Relaxed surfaces of SiZn2S4 (I-4)

Miller indices refer to the conventional cell with roughly a = 5.3 Å, c = 10.4 Å. A slab's termination, or an adsorbate's site, needn't be the most stable one. Unless it was free, the lattice is the bulk crystal's, which may come from another functional.

A (112) slab (16 S, 4 Si and 8 Zn atoms), relaxed in r2SCAN with the first 10 atoms held:
28
Lattice="6.4114 0 0 0 7.2915 0 0 0 25.8861" pbc="T T F"
Si 2.265 0 10.783
Zn 5.471 1.823 10.783
Zn 2.265 3.646 10.783
S 2.378 0.086 12.918
S 5.577 5.339 12.968
S 5.48 1.953 13.109
S 2.23 3.56 13.132
Zn 0.192 0 13.782
Si 0.192 3.646 13.782
Zn 3.398 5.469 13.782
S 3.435 2.037 6.811
S 6.409 3.62 6.932
S 3.414 5.401 6.942
Si 4.478 3.622 7.731
Zn 3.864 0.168 7.899
Zn 1.403 4.984 7.917
S 1.238 1.676 9.931
S 4.452 3.715 9.903
S 1.121 5.6 10.114
S 4.298 7.188 10.144
S 0.413 3.686 15.927
S 3.373 5.68 16.034
S 0.255 7.208 16.105
Zn 1.57 1.745 16.464
Zn 4.791 4.112 17.124
Si 4.692 7.042 17.057
S 3.725 1.752 17.208
S 5.055 5.841 18.73
